Relaxed point defects in LiNaSc2Te4 (R-3m)

Each is one defect in a periodic cell, named by the atoms that it adds and removes. Nearby atoms may have rearranged, and its site needn't be the most stable one. Unless it was free, the lattice is the bulk crystal's, which may come from another functional.

Te in place of one Li atom (Li6Na7Sc14Te29, charge -2, atomic moments summing to 0.7 μB), loosely relaxed in r2SCAN+rVV10:
56
Lattice="-10.4424 3.6173 0 -2.0885 10.852 0 -2.0885 -1.2058 -14.3413" pbc="T T T"
Te -6.282 1.22 -12.524
Te -8.33 4.826 -12.527
Te -4.183 4.815 -12.531
Te -12.536 4.856 -12.531
Te -10.437 8.44 -12.53
Te -6.311 8.416 -12.488
Te -12.514 12.045 -12.537
Sc -4.165 -0.006 -10.892
Sc -10.454 3.614 -10.911
Sc -12.532 7.228 -10.857
Sc -4.172 7.245 -10.895
Sc -10.462 10.861 -10.851
Sc -6.258 3.617 -10.85
Sc -8.347 7.231 -10.833
Te -8.35 2.434 -9.201
Te -4.167 2.403 -9.195
Te -10.454 6.022 -9.201
Te -6.246 6.024 -9.188
Te -4.164 9.632 -9.218
Te -12.536 9.652 -9.194
Te -8.343 9.662 -9.195
Na -2.095 1.09 -7.167
Na -8.434 4.889 -7.162
Na -12.44 12.095 -7.156
Na -4.179 4.827 -7.096
Na -6.311 8.403 -7.119
Na -10.434 8.485 -7.126
Na -8.301 12.042 -7.117
Te -2.046 3.446 -5.232
Te -6.436 3.671 -5.207
Te -4.07 7.356 -5.209
Te -8.426 7.227 -5.082
Te -6.219 10.772 -5.093
Te -10.391 10.917 -5.102
Te -10.444 3.611 -5.038
Sc -4.369 2.467 -3.723
Sc -2.044 5.835 -3.73
Sc -6.12 6.146 -3.653
Sc -8.348 9.635 -3.464
Sc -10.409 5.809 -3.125
Sc -4.027 9.753 -3.139
Sc -10.642 13.346 -3.127
Te -4.151 4.821 -1.952
Te -2.535 1.621 -1.794
Te -7.892 5.078 -1.802
Te -2.056 7.845 -1.799
Te -10.4 8.396 -1.794
Te -8.393 12.074 -1.795
Te -6.223 8.51 -1.731
Te -2.32 10.746 -1.138
Li -6.206 3.566 -0.046
Li -2.041 3.768 -0.005
Li -4.26 7.225 -0.036
Li -8.352 7.279 -0.017
Li -10.361 10.811 -0.007
Li -6.273 10.869 -0.02

Te in place of one Sc atom (Li7Na7Sc13Te29, charge +1), relaxed in r2SCAN+rVV10:
56
Lattice="-10.4424 3.6173 0 -2.0885 10.852 0 -2.0885 -1.2058 -14.3413" pbc="T T T"
Li -12.518 2.412 -14.302
Li -8.353 2.412 -14.312
Li -6.264 6.019 -14.296
Li -8.358 9.654 -14.302
Li -4.193 2.5 -14.231
Li -10.519 5.966 -14.234
Li -12.448 9.628 -14.223
Te -6.263 1.206 -12.585
Te -12.558 4.818 -12.585
Te -8.356 4.822 -12.586
Te -4.172 4.842 -12.578
Te -10.429 8.424 -12.581
Te -6.267 8.436 -12.586
Te -12.532 12.058 -12.587
Sc -10.45 3.624 -10.909
Sc -6.263 3.618 -10.907
Sc -12.526 7.235 -10.901
Sc -8.342 7.225 -10.895
Sc -4.169 7.248 -10.897
Sc -6.273 10.834 -10.899
Sc -10.44 10.851 -10.905
Te -8.358 2.422 -9.25
Te -4.175 2.399 -9.251
Te -10.439 6.028 -9.24
Te -6.242 6.03 -9.237
Te -12.518 9.646 -9.24
Te -8.354 9.64 -9.235
Te -4.169 9.651 -9.23
Na -6.316 1.213 -7.256
Na -8.302 4.863 -7.251
Na -2.094 1.215 -7.205
Na -4.154 4.758 -7.249
Na -10.438 8.427 -7.192
Na -6.271 8.445 -7.204
Na -12.522 12.054 -7.203
Te -6.26 3.593 -5.151
Te -2.088 3.614 -5.126
Te -10.404 3.66 -5.129
Te -8.342 7.231 -5.119
Te -4.187 7.181 -5.127
Te -10.438 10.847 -5.132
Te -6.312 10.88 -5.116
Sc -2.066 5.988 -3.465
Sc -10.413 6.074 -3.452
Te -4.177 9.642 -3.469
Sc -10.399 13.255 -3.455
Sc -4.191 2.452 -3.429
Sc -6.295 5.982 -3.44
Sc -8.393 9.645 -3.44
Te -2.077 1.228 -1.778
Te -8.361 4.821 -1.766
Te -4.173 4.819 -1.761
Te -6.28 8.408 -1.768
Te -2.06 8.423 -1.79
Te -8.36 12.054 -1.757
Te -10.447 8.461 -1.735

Te in place of one Sc atom (Li7Na7Sc13Te29, charge -1), relaxed in r2SCAN+rVV10:
56
Lattice="-10.4424 3.6173 0 -2.0885 10.852 0 -2.0885 -1.2058 -14.3413" pbc="T T T"
Li -12.471 9.658 -14.303
Li -4.282 2.713 -14.222
Te -8.352 4.821 -12.575
Te -10.421 8.439 -12.58
Te -6.259 8.431 -12.571
Te -12.537 12.072 -12.564
Te -6.296 1.22 -12.518
Te -12.512 4.834 -12.533
Te -4.177 4.874 -12.538
Sc -4.178 -0.021 -10.912
Sc -10.442 3.629 -10.879
Sc -6.282 3.613 -10.879
Sc -12.501 7.236 -10.895
Sc -8.339 7.222 -10.897
Sc -4.158 7.255 -10.869
Sc -10.45 10.852 -10.878
Te -4.162 2.364 -9.265
Te -8.372 2.419 -9.2
Te -10.423 6.033 -9.211
Te -6.242 6.03 -9.234
Te -12.519 9.639 -9.218
Te -8.343 9.625 -9.227
Te -4.172 9.651 -9.206
Na -2.069 1.173 -7.169
Na -4.153 4.563 -7.246
Na -8.228 4.876 -7.198
Na -8.411 12.024 -7.237
Na -10.463 8.424 -7.142
Na -6.257 8.406 -7.091
Na -12.598 12.019 -7.093
Te -4.212 6.813 -5.376
Te -10.304 3.7 -5.151
Te -6.264 3.481 -5.114
Te -2.06 3.486 -5.07
Te -8.416 7.217 -5.102
Te -10.447 10.826 -5.147
Te -6.329 10.905 -5.146
Sc -6.255 5.974 -3.574
Sc -2.15 5.991 -3.566
Te -4.099 9.816 -3.606
Sc -8.363 9.617 -3.447
Sc -10.396 13.229 -3.429
Sc -4.106 2.377 -3.313
Sc -10.499 6.005 -3.305
Te -6.232 8.423 -1.877
Te -2.094 8.417 -1.853
Te -8.332 4.794 -1.754
Te -4.23 4.893 -1.802
Te -10.445 8.524 -1.769
Te -8.348 12.032 -1.721
Te -2.115 1.696 -1.345
Li -0.085 0.028 -0.123
Li -4.201 7.296 -0.089
Li -6.186 10.836 -0.138
Li -6.244 3.61 -0.04
Li -8.405 7.211 -0.036

Na in place of one Te atom (Li7Na8Sc14Te27, charge +1), loosely relaxed in r2SCAN+rVV10:
56
Lattice="-10.4424 3.6173 0 -2.0885 10.852 0 -2.0885 -1.2058 -14.3413" pbc="T T T"
Li -8.348 2.399 -14.295
Li -4.193 2.451 -14.32
Li -10.47 6.037 -14.329
Li -12.507 9.613 -14.322
Na -6.288 8.461 -13.4
Te -6.243 1.14 -12.565
Te -12.586 4.787 -12.576
Te -8.342 4.856 -12.581
Te -4.202 4.887 -12.58
Te -10.373 8.443 -12.555
Te -12.596 12.044 -12.576
Sc -10.462 3.605 -10.905
Sc -6.28 3.616 -10.91
Sc -12.523 7.231 -10.929
Sc -10.453 10.872 -10.879
Sc -4.173 0.044 -10.776
Sc -8.379 7.2 -10.786
Sc -4.144 7.215 -10.786
Te -8.362 2.431 -9.239
Te -4.179 2.459 -9.219
Te -10.479 6.011 -9.217
Te -6.263 6.018 -9.226
Te -12.504 9.634 -9.208
Te -8.352 9.638 -9.24
Te -4.175 9.639 -9.211
Na -8.345 4.832 -7.162
Na -6.278 8.418 -7.178
Na -12.503 12.08 -7.179
Na -8.372 12.053 -7.181
Na -2.128 1.193 -7.149
Na -4.175 4.847 -7.141
Na -10.417 8.436 -7.145
Te -10.469 3.642 -5.121
Te -6.271 3.615 -5.131
Te -2.087 3.613 -5.104
Te -8.351 7.238 -5.095
Te -4.149 7.257 -5.124
Te -10.45 10.848 -5.101
Te -6.284 10.815 -5.119
Sc -4.175 2.364 -3.493
Sc -6.219 6.055 -3.486
Sc -10.49 13.287 -3.492
Sc -10.452 6.036 -3.429
Sc -2.08 6.035 -3.437
Sc -8.361 9.635 -3.423
Sc -4.174 9.652 -3.446
Te -4.167 4.74 -1.826
Te -8.281 4.868 -1.826
Te -8.428 12.103 -1.827
Te -2.089 1.166 -1.704
Te -10.446 8.443 -1.745
Te -6.222 8.459 -1.699
Te -2.118 8.464 -1.705
Li -10.067 3.839 -0.146
Li -4.188 6.806 -0.146
Li -6.653 11.064 -0.138

Na in place of one Te atom (Li7Na8Sc14Te27, charge +3), relaxed in r2SCAN+rVV10:
56
Lattice="-10.4424 3.6173 0 -2.0885 10.852 0 -2.0885 -1.2058 -14.3413" pbc="T T T"
Na -6.27 8.444 -13.8
Te -6.21 1.169 -12.57
Te -12.614 4.754 -12.565
Te -8.358 4.891 -12.563
Te -4.205 4.925 -12.566
Te -10.334 8.407 -12.55
Te -12.602 12.019 -12.57
Sc -12.528 7.23 -10.95
Sc -10.47 3.553 -10.904
Sc -6.312 3.668 -10.903
Sc -10.381 10.875 -10.895
Sc -4.194 0.326 -10.662
Sc -8.627 7.061 -10.651
Sc -3.897 7.082 -10.663
Te -6.261 6.106 -9.304
Te -8.287 9.613 -9.312
Te -4.254 9.606 -9.311
Te -8.358 2.419 -9.235
Te -4.189 2.599 -9.13
Te -10.597 5.925 -9.122
Te -12.366 9.567 -9.129
Na -2.196 1.155 -7.068
Na -8.323 4.826 -7.128
Na -4.177 4.909 -7.051
Na -6.273 8.419 -7.119
Na -8.392 12.035 -7.13
Na -12.525 12.107 -7.142
Na -10.367 8.408 -7.047
Te -6.267 3.614 -5.129
Te -2.089 3.598 -5.083
Te -10.481 3.653 -5.108
Te -8.337 7.236 -5.069
Te -4.137 7.273 -5.096
Te -6.302 10.8 -5.091
Te -10.467 10.85 -5.08
Sc -4.188 2.351 -3.499
Sc -8.404 2.454 -3.504
Sc -6.197 6.049 -3.493
Sc -10.44 6.044 -3.425
Sc -2.081 6.009 -3.428
Sc -8.386 9.644 -3.41
Sc -4.176 9.66 -3.438
Te -4.17 4.701 -1.827
Te -8.253 4.889 -1.835
Te -8.463 12.122 -1.826
Te -2.086 1.166 -1.672
Te -10.45 8.44 -1.726
Te -6.221 8.461 -1.67
Te -2.121 8.464 -1.683
Li -10.035 3.832 -0.287
Li -4.185 6.783 -0.294
Li -6.655 11.084 -0.294
Li -6.271 3.615 -0.021
Li -2.089 3.677 -0.043
Li -8.4 7.226 -0.049
Li -10.409 10.814 -0.041

Na in place of one Te atom (Li7Na8Sc14Te27, charge +2, atomic moments summing to 0.4 μB), relaxed in r2SCAN+rVV10:
56
Lattice="-10.4424 3.6173 0 -2.0885 10.852 0 -2.0885 -1.2058 -14.3413" pbc="T T T"
Li -8.355 2.405 -14.335
Na -6.267 8.447 -13.598
Te -6.234 1.158 -12.57
Te -12.594 4.772 -12.575
Te -8.351 4.869 -12.573
Te -4.207 4.902 -12.576
Te -10.361 8.429 -12.559
Te -12.594 12.037 -12.573
Sc -10.466 3.581 -10.901
Sc -6.296 3.642 -10.904
Sc -12.526 7.232 -10.943
Sc -10.417 10.87 -10.883
Sc -4.184 0.155 -10.74
Sc -8.474 7.153 -10.743
Sc -4.046 7.16 -10.74
Te -6.265 6.05 -9.25
Te -8.329 9.632 -9.254
Te -8.36 2.423 -9.234
Te -4.184 2.509 -9.187
Te -10.518 5.986 -9.186
Te -12.456 9.609 -9.178
Te -4.207 9.628 -9.245
Na -12.516 12.096 -7.155
Na -2.158 1.179 -7.116
Na -8.345 4.826 -7.146
Na -4.178 4.878 -7.102
Na -10.395 8.421 -7.096
Na -6.274 8.411 -7.142
Na -8.377 12.045 -7.147
Te -10.479 3.649 -5.11
Te -6.27 3.618 -5.13
Te -2.089 3.604 -5.091
Te -8.344 7.234 -5.08
Te -4.142 7.265 -5.108
Te -10.458 10.849 -5.087
Te -6.291 10.805 -5.103
Sc -8.402 2.445 -3.496
Sc -4.183 2.357 -3.495
Sc -6.205 6.053 -3.487
Sc -10.447 6.04 -3.425
Sc -2.081 6.023 -3.431
Sc -8.372 9.637 -3.414
Sc -4.176 9.656 -3.436
Te -4.167 4.719 -1.826
Te -8.265 4.882 -1.83
Te -8.445 12.11 -1.826
Te -2.087 1.165 -1.683
Te -10.45 8.442 -1.734
Te -6.217 8.462 -1.678
Te -2.122 8.467 -1.688
Li -10.041 3.83 -0.214
Li -4.189 6.787 -0.217
Li -6.655 11.08 -0.209
Li -2.093 3.663 -0.014
Li -8.389 7.238 -0.027
Li -10.419 10.819 -0.018

Na in place of one Sc atom (Li7Na8Sc13Te28, charge -2), relaxed in r2SCAN+rVV10:
56
Lattice="-10.4424 3.6173 0 -2.0885 10.852 0 -2.0885 -1.2058 -14.3413" pbc="T T T"
Te -12.526 4.827 -12.557
Te -8.351 4.818 -12.553
Te -4.181 4.813 -12.556
Te -10.447 8.448 -12.557
Te -6.267 8.437 -12.558
Te -12.527 12.065 -12.552
Te -6.273 1.205 -12.55
Sc -4.178 -0.003 -10.893
Sc -10.439 3.625 -10.885
Sc -6.265 3.611 -10.877
Sc -12.526 7.241 -10.885
Sc -8.357 7.231 -10.891
Sc -4.167 7.232 -10.893
Sc -10.444 10.853 -10.879
Te -8.36 2.416 -9.209
Te -4.166 2.401 -9.217
Te -10.438 6.032 -9.21
Te -6.253 6.037 -9.219
Te -8.346 9.641 -9.217
Te -4.17 9.648 -9.224
Te -12.528 9.653 -9.21
Na -6.316 1.228 -7.137
Na -2.077 1.162 -7.079
Na -4.174 4.747 -7.132
Na -8.291 4.857 -7.128
Na -10.443 8.439 -7.127
Na -6.226 8.459 -7.084
Na -12.569 12.077 -7.083
Te -10.337 3.665 -5.183
Te -4.177 7.105 -5.189
Te -6.361 10.908 -5.189
Te -6.272 3.609 -5.075
Te -2.069 3.596 -5.108
Te -8.354 7.264 -5.11
Te -10.467 10.837 -5.11
Sc -4.148 2.363 -3.466
Sc -6.238 6.071 -3.46
Sc -10.491 13.254 -3.454
Sc -10.457 5.981 -3.45
Sc -2.119 6.069 -3.443
Na -4.175 9.638 -3.446
Sc -8.304 9.658 -3.448
Te -8.347 4.793 -1.766
Te -4.195 4.834 -1.77
Te -10.436 8.441 -1.802
Te -8.327 12.071 -1.766
Te -2.084 1.335 -1.695
Te -6.376 8.383 -1.694
Te -1.986 8.37 -1.689
Li -4.186 7.28 -0.156
Li -6.221 10.826 -0.158
Li -2.126 10.831 -0.164
Li -6.262 3.618 -0.079
Li -2.082 3.659 -0.111
Li -8.391 7.215 -0.114
Li -10.414 10.825 -0.106

Na in place of one Sc atom (Li7Na8Sc13Te28, charge -1, atomic moments summing to 0.6 μB), relaxed in r2SCAN+rVV10:
56
Lattice="-10.4424 3.6173 0 -2.0885 10.852 0 -2.0885 -1.2058 -14.3413" pbc="T T T"
Te -6.267 1.202 -12.557
Te -12.518 4.823 -12.568
Te -8.344 4.816 -12.56
Te -4.178 4.812 -12.561
Te -10.442 8.448 -12.566
Te -6.262 8.435 -12.567
Te -12.523 12.064 -12.558
Sc -4.174 -0.003 -10.9
Sc -10.436 3.624 -10.889
Sc -6.262 3.609 -10.88
Sc -12.523 7.238 -10.894
Sc -8.356 7.231 -10.896
Sc -4.165 7.229 -10.896
Sc -10.438 10.852 -10.884
Te -8.358 2.415 -9.214
Te -4.163 2.4 -9.225
Te -10.44 6.035 -9.22
Te -6.258 6.036 -9.225
Te -8.343 9.64 -9.223
Te -4.172 9.647 -9.233
Te -12.526 9.65 -9.22
Na -4.199 4.764 -7.184
Na -8.328 4.854 -7.175
Na -10.454 8.442 -7.17
Na -8.402 12.069 -7.184
Na -2.094 1.164 -7.128
Na -6.236 8.464 -7.127
Na -12.58 12.075 -7.129
Te -10.356 3.668 -5.181
Te -4.184 7.096 -5.187
Te -6.374 10.919 -5.185
Te -6.29 3.6 -5.086
Te -2.093 3.607 -5.119
Te -8.362 7.26 -5.115
Te -10.47 10.84 -5.119
Sc -4.161 2.374 -3.457
Sc -10.461 5.982 -3.454
Sc -6.248 6.073 -3.453
Sc -10.493 13.254 -3.451
Sc -2.112 6.063 -3.444
Na -4.176 9.639 -3.444
Sc -8.313 9.656 -3.446
Te -8.35 4.795 -1.768
Te -4.184 4.831 -1.766
Te -10.429 8.449 -1.796
Te -8.334 12.071 -1.762
Te -2.085 1.348 -1.698
Te -6.366 8.382 -1.698
Te -1.978 8.362 -1.692
Li -4.16 7.282 -0.095
Li -6.196 10.824 -0.1
Li -2.117 10.816 -0.098
Li -6.244 3.618 -0.004
Li -2.055 3.654 -0.036
Li -8.36 7.217 -0.042
Li -10.408 10.839 -0.034

Li in place of one Te atom (Li8Na7Sc14Te27, charge +1), relaxed in r2SCAN+rVV10:
56
Lattice="-10.4424 3.6173 0 -2.0885 10.852 0 -2.0885 -1.2058 -14.3413" pbc="T T T"
Li -8.347 2.403 -14.293
Li -4.18 2.436 -14.308
Li -12.107 2.662 -14.291
Li -6.293 5.568 -14.293
Li -10.464 6.045 -14.31
Li -12.533 9.62 -14.319
Li -8.787 9.859 -14.266
Te -6.274 1.171 -12.551
Te -8.358 4.824 -12.553
Te -4.184 4.849 -12.557
Te -12.557 12.047 -12.556
Te -12.571 4.818 -12.547
Te -10.436 8.436 -12.541
Sc -10.469 3.613 -10.864
Sc -6.27 3.605 -10.864
Sc -12.539 7.229 -10.851
Sc -8.312 7.249 -10.894
Sc -4.208 7.257 -10.885
Sc -6.275 10.803 -10.88
Sc -10.461 10.858 -10.84
Te -8.361 2.429 -9.195
Te -4.186 2.377 -9.224
Te -6.26 6.032 -9.231
Te -10.423 6.05 -9.226
Te -8.352 9.624 -9.229
Te -4.192 9.636 -9.204
Te -12.566 9.66 -9.216
Na -2.112 1.208 -7.161
Na -4.175 4.819 -7.162
Na -6.271 8.412 -7.154
Na -8.362 12.046 -7.151
Na -8.324 4.849 -7.147
Na -10.44 8.449 -7.143
Na -12.523 12.072 -7.15
Te -10.455 3.637 -5.105
Te -6.26 3.623 -5.083
Te -2.094 3.615 -5.065
Te -4.16 7.234 -5.101
Te -8.347 7.251 -5.064
Te -6.277 10.833 -5.097
Te -10.451 10.851 -5.06
Sc -4.173 9.651 -3.458
Sc -8.385 2.442 -3.442
Sc -4.174 2.372 -3.438
Sc -10.44 6.031 -3.411
Sc -2.089 6.035 -3.404
Sc -6.223 6.056 -3.433
Sc -8.348 9.651 -3.395
Te -4.164 4.767 -1.775
Te -8.296 4.867 -1.779
Te -8.398 12.094 -1.778
Te -2.075 1.157 -1.673
Te -10.439 8.441 -1.729
Te -6.206 8.467 -1.654
Te -2.125 8.48 -1.671
Li -4.174 9.667 -0.035

Li in place of one Te atom (Li8Na7Sc14Te27, charge +3), relaxed in r2SCAN+rVV10:
56
Lattice="-10.4424 3.6173 0 -2.0885 10.852 0 -2.0885 -1.2058 -14.3413" pbc="T T T"
Li -8.356 2.407 -14.315
Li -4.166 2.46 -14.333
Li -12.511 9.608 -14.338
Te -6.221 1.195 -12.54
Te -12.602 4.776 -12.534
Te -8.381 4.866 -12.537
Te -4.191 4.898 -12.532
Te -10.37 8.405 -12.518
Te -12.573 12.011 -12.539
Sc -10.477 3.551 -10.872
Sc -6.317 3.671 -10.873
Sc -12.531 7.226 -10.902
Sc -10.38 10.871 -10.86
Sc -4.195 0.289 -10.679
Sc -8.603 7.076 -10.667
Sc -3.923 7.092 -10.674
Te -6.261 6.104 -9.28
Te -8.288 9.61 -9.284
Te -4.259 9.601 -9.287
Te -8.362 2.421 -9.205
Te -4.197 2.562 -9.118
Te -10.569 5.94 -9.105
Te -12.396 9.58 -9.11
Na -2.181 1.154 -7.074
Na -8.307 4.837 -7.121
Na -4.182 4.888 -7.058
Na -6.273 8.418 -7.101
Na -8.411 12.038 -7.124
Na -12.528 12.104 -7.138
Na -10.369 8.417 -7.037
Te -6.265 3.617 -5.106
Te -2.089 3.595 -5.066
Te -10.454 3.659 -5.113
Te -4.139 7.247 -5.098
Te -6.317 10.826 -5.097
Te -10.47 10.86 -5.056
Te -8.33 7.242 -5.048
Sc -4.193 2.369 -3.464
Sc -8.385 2.459 -3.468
Sc -6.204 6.039 -3.459
Sc -4.178 9.665 -3.541
Sc -10.426 6.047 -3.411
Sc -2.083 5.998 -3.411
Sc -8.389 9.656 -3.394
Te -4.166 4.729 -1.789
Te -8.273 4.882 -1.796
Te -8.441 12.111 -1.789
Te -2.084 1.171 -1.687
Te -10.447 8.442 -1.709
Te -6.22 8.463 -1.677
Te -2.121 8.471 -1.692
Li -4.162 9.654 -0.425
Li -9.991 3.837 -0.094
Li -4.188 6.749 -0.099
Li -6.694 11.1 -0.09
Li -8.394 7.243 -0.008

Li in place of one Te atom (Li8Na7Sc14Te27, charge +2, atomic moments summing to 0.4 μB), relaxed in r2SCAN+rVV10:
56
Lattice="-10.4424 3.6173 0 -2.0885 10.852 0 -2.0885 -1.2058 -14.3413" pbc="T T T"
Li -8.348 2.403 -14.316
Li -4.173 2.447 -14.331
Li -10.472 6.044 -14.339
Li -12.524 9.613 -14.337
Li -8.801 9.878 -14.33
Te -6.247 1.188 -12.545
Te -12.584 4.798 -12.542
Te -8.376 4.839 -12.547
Te -4.188 4.868 -12.547
Te -10.407 8.424 -12.525
Te -12.561 12.025 -12.545
Sc -10.473 3.574 -10.87
Sc -6.298 3.643 -10.873
Sc -12.532 7.226 -10.887
Sc -10.413 10.869 -10.851
Sc -4.19 0.132 -10.771
Sc -8.467 7.157 -10.774
Sc -4.057 7.161 -10.771
Te -6.265 6.061 -9.255
Te -8.324 9.622 -9.255
Te -4.219 9.617 -9.251
Te -8.363 2.425 -9.204
Te -4.191 2.473 -9.171
Te -10.494 5.992 -9.169
Te -12.478 9.621 -9.164
Na -2.141 1.172 -7.111
Na -8.319 4.837 -7.134
Na -4.188 4.854 -7.101
Na -10.403 8.432 -7.092
Na -6.272 8.422 -7.134
Na -8.385 12.043 -7.136
Na -12.523 12.09 -7.145
Te -10.454 3.65 -5.106
Te -6.265 3.618 -5.1
Te -2.089 3.603 -5.072
Te -8.335 7.244 -5.061
Te -4.147 7.249 -5.1
Te -6.297 10.827 -5.094
Te -10.458 10.857 -5.062
Sc -8.385 2.448 -3.458
Sc -4.181 2.373 -3.458
Sc -6.21 6.044 -3.454
Sc -4.172 9.661 -3.489
Sc -10.434 6.043 -3.412
Sc -2.082 6.019 -3.413
Sc -8.371 9.651 -3.396
Te -4.162 4.748 -1.785
Te -8.284 4.874 -1.792
Te -8.416 12.102 -1.785
Te -2.079 1.168 -1.68
Te -10.443 8.445 -1.718
Te -6.212 8.465 -1.67
Te -2.124 8.476 -1.681
Li -4.17 9.665 -0.186
Li -9.997 3.864 -0.014
Li -4.209 6.75 -0.015

Sc in place of one Te atom (Li7Na7Sc15Te27, charge +1), relaxed in r2SCAN+rVV10:
56
Lattice="-10.4424 3.6173 0 -2.0885 10.852 0 -2.0885 -1.2058 -14.3413" pbc="T T T"
Li -8.368 2.378 -14.326
Li -4.152 2.508 -14.322
Li -11.936 2.875 -14.277
Li -6.382 5.314 -14.319
Li -10.508 6.025 -14.328
Sc -6.149 8.403 -14.316
Li -12.494 9.602 -14.313
Li -8.921 9.95 -14.264
Te -6.287 1.189 -12.564
Te -8.394 4.807 -12.558
Te -4.226 4.892 -12.576
Te -10.449 8.451 -12.55
Te -12.608 12.062 -12.573
Te -12.587 4.857 -12.539
Sc -10.48 3.618 -10.852
Sc -6.283 3.618 -10.864
Sc -8.336 7.245 -10.915
Sc -12.55 7.257 -10.853
Sc -4.211 7.257 -10.861
Sc -6.291 10.828 -10.896
Sc -10.471 10.875 -10.858
Te -6.287 6.046 -9.253
Te -8.361 9.63 -9.269
Te -8.375 2.428 -9.206
Te -4.193 2.398 -9.231
Te -10.436 6.063 -9.235
Te -4.22 9.646 -9.229
Te -12.563 9.679 -9.212
Na -2.096 1.199 -7.157
Na -4.173 4.831 -7.154
Na -8.364 12.036 -7.153
Na -8.356 4.842 -7.145
Na -10.429 8.448 -7.137
Na -6.279 8.411 -7.149
Na -12.53 12.095 -7.148
Te -10.463 3.633 -5.103
Te -6.242 3.619 -5.137
Te -2.068 3.573 -5.086
Te -8.331 7.233 -5.066
Te -4.13 7.255 -5.119
Te -6.258 10.792 -5.098
Te -10.453 10.854 -5.078
Sc -4.193 2.329 -3.506
Sc -8.366 2.479 -3.505
Sc -2.098 5.979 -3.466
Sc -6.176 6.064 -3.476
Sc -10.422 6.019 -3.41
Sc -8.369 9.651 -3.438
Sc -4.178 9.652 -3.389
Te -4.157 4.689 -1.834
Te -8.247 4.877 -1.83
Te -8.422 12.094 -1.821
Te -2.071 8.433 -1.668
Te -10.44 8.46 -1.741
Te -2.038 1.143 -1.598
Te -6.165 8.432 -1.584

Sc in place of one Te atom (Li7Na7Sc15Te27, charge +3, atomic moments summing to 1.1 μB), loosely relaxed in r2SCAN+rVV10:
56
Lattice="-10.4424 3.6173 0 -2.0885 10.852 0 -2.0885 -1.2058 -14.3413" pbc="T T T"
Li -8.317 2.4 -14.315
Li -4.155 2.498 -14.291
Li -11.795 2.678 -14.282
Li -6.248 5.377 -14.304
Li -10.539 6.008 -14.297
Li -12.48 9.571 -14.286
Li -9.072 9.98 -14.29
Te -6.22 1.142 -12.555
Te -12.583 4.741 -12.556
Te -8.358 4.815 -12.555
Te -4.165 4.85 -12.539
Te -10.394 8.38 -12.515
Te -12.515 11.979 -12.528
Sc -10.447 3.547 -10.861
Sc -6.284 3.615 -10.869
Sc -12.524 7.187 -10.872
Sc -4.176 0.108 -10.761
Sc -8.461 7.118 -10.765
Sc -4.025 7.131 -10.756
Sc -10.385 10.838 -10.825
Te -6.248 6.042 -9.266
Te -8.3 9.585 -9.253
Te -4.205 9.59 -9.259
Te -8.343 2.403 -9.2
Te -4.182 2.447 -9.175
Te -10.488 5.967 -9.171
Te -12.458 9.59 -9.161
Na -2.154 1.156 -7.125
Na -8.35 4.849 -7.144
Na -4.176 4.876 -7.115
Na -10.405 8.438 -7.093
Na -6.253 8.419 -7.136
Na -8.388 12.024 -7.142
Na -12.53 12.105 -7.146
Te -6.284 3.646 -5.146
Te -2.102 3.607 -5.093
Te -10.493 3.676 -5.103
Te -8.332 7.283 -5.073
Te -4.145 7.284 -5.095
Te -6.309 10.826 -5.095
Te -10.5 10.89 -5.067
Sc -4.235 2.383 -3.526
Sc -8.408 2.517 -3.516
Sc -2.116 5.99 -3.455
Sc -10.41 6.087 -3.458
Sc -6.194 6.062 -3.503
Sc -8.426 9.705 -3.44
Sc -4.199 9.684 -3.406
Te -4.183 4.736 -1.827
Te -8.273 4.926 -1.845
Te -8.477 12.151 -1.841
Te -2.105 1.272 -1.689
Te -10.462 8.479 -1.739
Te -6.263 8.476 -1.615
Te -2.108 8.491 -1.604
Sc -4.191 9.76 -0.157

Sc in place of one Te atom (Li7Na7Sc15Te27, charge +5), relaxed in r2SCAN+rVV10:
56
Lattice="-10.4424 3.6173 0 -2.0885 10.852 0 -2.0885 -1.2058 -14.3413" pbc="T T T"
Li -8.306 2.431 -14.303
Li -11.69 2.554 -14.288
Li -6.155 5.411 -14.318
Li -12.487 9.558 -14.274
Li -4.141 2.495 -14.247
Li -10.583 5.979 -14.248
Li -9.231 10.029 -14.234
Te -12.608 4.631 -12.565
Te -8.332 4.837 -12.553
Te -6.151 1.082 -12.549
Te -4.134 4.844 -12.518
Te -10.341 8.313 -12.481
Te -12.469 11.913 -12.499
Sc -10.424 3.494 -10.876
Sc -6.28 3.619 -10.875
Sc -12.515 7.139 -10.879
Sc -10.323 10.804 -10.801
Sc -4.163 0.21 -10.63
Sc -8.561 7.012 -10.636
Sc -3.875 7.035 -10.648
Te -6.22 6.048 -9.29
Te -8.246 9.539 -9.251
Te -4.198 9.547 -9.291
Te -8.322 2.383 -9.215
Te -4.185 2.513 -9.115
Te -10.557 5.872 -9.119
Te -12.355 9.511 -9.108
Na -8.322 4.868 -7.192
Na -8.445 12.016 -7.162
Na -12.529 12.106 -7.186
Na -2.209 1.123 -7.129
Na -4.164 4.913 -7.109
Na -10.36 8.42 -7.052
Na -6.217 8.405 -7.142
Te -6.313 3.677 -5.182
Te -2.112 3.603 -5.115
Te -10.482 3.718 -5.137
Te -8.301 7.313 -5.079
Te -4.135 7.276 -5.073
Te -6.377 10.859 -5.13
Te -10.554 10.927 -5.046
Sc -4.226 9.734 -3.651
Sc -4.291 2.437 -3.565
Sc -8.402 2.57 -3.522
Sc -2.115 5.931 -3.457
Sc -6.208 6.046 -3.5
Sc -10.375 6.143 -3.495
Sc -8.491 9.744 -3.452
Te -8.521 12.184 -1.852
Te -2.142 1.28 -1.802
Te -4.191 4.74 -1.815
Te -8.285 4.979 -1.834
Te -10.471 8.484 -1.715
Te -6.238 8.572 -1.653
Te -2.225 8.61 -1.567
Sc -4.277 9.904 -0.282
